Relaxed crystal structures

Rh2FeSb (I4/mmm), relaxed in r2SCAN:
{"group": "I4/mmm", "cell": {"a": 4.029, "c": 7.327}, "sites": [["Rh", "4d", 0, 0.5, 0.25], ["Fe", "2a", 0, 0, 0], ["Sb", "2b", 0, 0, 0.5]]}

LiFeNi2 (Fm-3m), relaxed in r2SCAN:
{"group": "Fm-3m", "cell": {"a": 5.612}, "sites": [["Li", "4a", 0, 0, 0], ["Fe", "4b", 0.5, 0.5, 0.5], ["Ni", "8c", 0.25, 0.25, 0.25]]}

FeNiPd2 (I4/mmm), relaxed in r2SCAN:
{"group": "I4/mmm", "cell": {"a": 3.832, "c": 7.236}, "sites": [["Pd", "4d", 0, 0.5, 0.25], ["Fe", "2a", 0, 0, 0], ["Ni", "2b", 0, 0, 0.5]]}

FeCoPd2 (I4/mmm), relaxed in r2SCAN:
{"group": "I4/mmm", "cell": {"a": 3.793, "c": 7.469}, "sites": [["Pd", "4d", 0, 0.5, 0.25], ["Fe", "2a", 0, 0, 0], ["Co", "2b", 0, 0, 0.5]]}

FeNi2Pd (I4/mmm), relaxed in r2SCAN:
{"group": "I4/mmm", "cell": {"a": 3.659, "c": 7.212}, "sites": [["Ni", "4d", 0, 0.5, 0.25], ["Fe", "2a", 0, 0, 0], ["Pd", "2b", 0, 0, 0.5]]}
